Relaxed structures: P-4m2 AlGaAs2(100) [zincblende (110)] on C2/c ZrMo2O8(001)

2 cells of AlGaAs2(100) on 1 of ZrMo2O8(001), with [01-1] along [1-10]; the film is strained by +1.2% and −1.7% in the plane and +0.0% along its normal. The learned potential PET-MAD placed the film on the substrate, for up to three pairs of terminations. DFT then relaxed up to 6 Å on each side of the interface, with the rest of the substrate held and the rest of the film rigid, and the same atoms of each slab alone.

The strained slab of P-4m2 AlGaAs2(100) [zincblende (110)] alone (12 Al, 24 As and 12 Ga atoms), relaxed in r2SCAN+rVV10:
48
Lattice="6.9537 0 0 2.5202 6.481 0 0 0 35.84" pbc="T T F"
As 0.835 0.505 6.703
As 5.571 3.746 6.702
Al 7.674 2.806 7.38
Al 5.457 6.046 7.38
Ga 4.562 3.055 8.847
Ga 9.299 6.295 8.848
As 4.465 0.61 8.938
As 2.249 3.851 8.938
As 0.964 0.594 10.911
Al 8.015 3.039 10.943
As 5.701 3.834 10.911
Al 5.798 6.279 10.943
As 4.454 0.607 12.927
Ga 4.543 3.045 12.927
As 2.237 3.847 12.927
Ga 9.28 6.286 12.927
As 0.992 0.596 14.924
Al 8.028 3.034 14.924
As 5.729 3.837 14.924
Al 5.811 6.275 14.924
As 4.454 0.607 16.921
Ga 4.543 3.045 16.921
As 2.237 3.847 16.921
Ga 9.28 6.286 16.921
As 0.992 0.596 18.918
Al 8.028 3.034 18.919
As 5.729 3.837 18.918
Al 5.811 6.275 18.919
As 4.454 0.607 20.916
Ga 4.543 3.045 20.916
As 2.237 3.847 20.916
Ga 9.28 6.286 20.916
As 0.992 0.596 22.913
Al 8.028 3.034 22.913
As 5.729 3.837 22.913
Al 5.811 6.275 22.913
As 4.437 0.572 24.932
Ga 4.537 3.019 24.887
As 2.22 3.813 24.932
Ga 9.274 6.26 24.887
As 1.002 0.597 26.882
As 5.739 3.837 26.882
Al 8.043 3.034 27.006
Al 5.826 6.275 27.006
Ga 4.205 2.791 28.428
Ga 8.942 6.032 28.428
As 4.332 0.498 29.131
As 2.115 3.739 29.131

The interface (12 Al, 24 As, 12 Ga, 12 Mo, 48 O and 6 Zr atoms), relaxed in r2SCAN+rVV10:
114
Lattice="6.9537 0 0 2.5202 6.481 0 0 0 56" pbc="T T F"
O 4.474 0.001 6.996
O 7.08 1.477 7.164
O 8.525 4.081 7.782
O 5.857 3.843 7.948
O 4.037 5.753 7.967
Zr 8.943 6.142 8.232
Mo 5.728 6.415 8.242
Mo 7.239 2.905 8.263
O 2.803 1.538 8.62
O 7.09 5.941 9.435
O 6.605 1.325 9.482
O 7.4 3.368 10.215
O 2.419 5.29 10.254
O 3.978 3.043 10.851
O 5.205 5.462 11.041
Mo 6.64 1.821 11.372
Mo 3.69 4.602 11.409
Zr 7.308 5.13 11.404
O 5.271 0.741 11.669
O 0.993 0.944 11.97
O 6.466 3.333 12.459
O 2.004 4.552 12.572
O 4.188 4.441 13.347
O 6.68 5.66 13.46
O 2.688 1.522 14.01
O 5.378 1.754 14.281
Zr 5.841 3.804 14.537
Mo 2.485 4.364 14.488
Mo 4.015 0.654 14.586
O 7.919 3.492 14.792
O 9.11 5.916 15.064
O 3.807 3.694 15.613
O 5.846 5.575 15.726
O 4.014 1.17 16.501
O 6.053 3.051 16.614
O 0.75 0.829 17.164
O 1.94 3.253 17.435
Mo 5.845 6.091 17.642
Mo 7.375 2.381 17.74
Zr 4.019 2.941 17.691
O 4.482 4.991 17.947
O 7.172 5.223 18.218
O 3.18 1.085 18.767
O 5.671 2.304 18.88
O 0.902 2.193 19.656
O 3.394 3.412 19.769
O 8.929 5.859 20.176
O 4.649 5.962 20.627
Zr 2.549 1.564 20.836
Mo 6.166 2.1 20.801
Mo 3.216 4.931 20.842
O 4.617 1.258 21.218
O 5.911 3.648 21.393
O 0.582 1.435 21.866
O 2.433 3.37 21.951
O 3.113 5.459 22.72
O 2.704 0.746 23.11
O 7.281 5.319 23.601
O 5.85 1.349 23.733
Mo 2.472 3.873 23.863
Mo 4.327 0.446 23.994
Zr 0.774 0.694 23.984
O 1.171 2.761 24.312
O 3.851 2.963 24.251
O 2.645 5.287 25.069
O 4.156 0.575 25.729
As 5.441 4.135 26.573
As 0.637 1.034 26.804
Ga 5.255 1.777 27.093
Ga 3.302 5.124 27.056
Al 6.416 4.887 28.703
Al 1.771 1.802 28.816
As 1.822 4.216 28.783
As 4.002 0.852 28.919
As 0.57 0.946 30.795
Ga 5.217 1.731 30.845
As 5.306 4.165 30.792
Ga 2.998 4.98 30.804
As 4.035 0.922 32.805
Al 1.733 1.729 32.806
As 1.819 4.163 32.805
Al 6.47 4.97 32.806
As 0.554 0.941 34.803
Ga 5.203 1.741 34.803
As 5.291 4.181 34.803
Ga 2.986 4.981 34.803
As 4.035 0.922 36.8
Al 1.733 1.729 36.8
As 1.819 4.163 36.8
Al 6.47 4.97 36.8
As 0.554 0.941 38.797
Ga 5.203 1.741 38.798
As 5.291 4.181 38.797
Ga 2.986 4.981 38.798
As 4.035 0.922 40.795
Al 1.733 1.729 40.795
As 1.819 4.163 40.795
Al 6.47 4.97 40.795
As 0.554 0.941 42.792
Ga 5.203 1.741 42.792
As 5.291 4.181 42.792
Ga 2.986 4.981 42.792
As 4.045 0.945 44.801
Al 1.735 1.744 44.775
As 1.828 4.185 44.801
Al 6.472 4.984 44.775
As 0.553 0.927 46.773
As 5.29 4.168 46.773
Ga 5.191 1.721 46.867
Ga 2.975 4.962 46.867
Al 2.071 1.972 48.344
Al 6.808 5.213 48.344
As 4.178 1.033 49.01
As 1.962 4.274 49.01

The strained slab of P-4m2 AlGaAs2(100) [zincblende (110)] alone (12 Al, 24 As and 12 Ga atoms), relaxed in r2SCAN+rVV10:
48
Lattice="6.9537 0 0 2.5202 6.481 0 0 0 35.84" pbc="T T F"
As 0.708 1.02 6.712
As 5.445 4.26 6.712
Ga 5.572 1.968 7.417
Ga 3.356 5.209 7.417
Al 1.734 1.724 8.839
Al 6.471 4.965 8.839
As 4.039 0.923 8.956
As 1.822 4.163 8.956
As 0.594 0.95 10.906
As 5.331 4.19 10.905
Ga 5.235 1.746 10.951
Ga 3.018 4.987 10.951
As 4.047 0.935 12.924
Al 1.744 1.742 12.924
As 1.83 4.176 12.924
Al 6.481 4.983 12.924
As 0.566 0.954 14.921
Ga 5.214 1.754 14.922
As 5.303 4.194 14.921
Ga 2.997 4.994 14.922
As 4.047 0.935 16.919
Al 1.744 1.742 16.919
As 1.83 4.176 16.919
Al 6.481 4.983 16.919
As 0.566 0.954 18.916
Ga 5.214 1.754 18.916
As 5.303 4.194 18.916
Ga 2.997 4.994 18.916
As 4.047 0.935 20.913
Al 1.744 1.742 20.914
As 1.83 4.176 20.913
Al 6.481 4.983 20.914
As 0.566 0.954 22.91
Ga 5.214 1.754 22.911
As 5.303 4.194 22.91
Ga 2.997 4.994 22.911
As 4.056 0.958 24.92
Al 1.746 1.756 24.894
As 1.839 4.198 24.92
Al 6.483 4.997 24.894
As 0.564 0.94 26.891
As 5.301 4.18 26.891
Ga 5.203 1.734 26.985
Ga 2.986 4.974 26.985
Al 2.082 1.985 28.462
Al 6.819 5.225 28.462
As 4.189 1.046 29.128
As 1.973 4.287 29.128
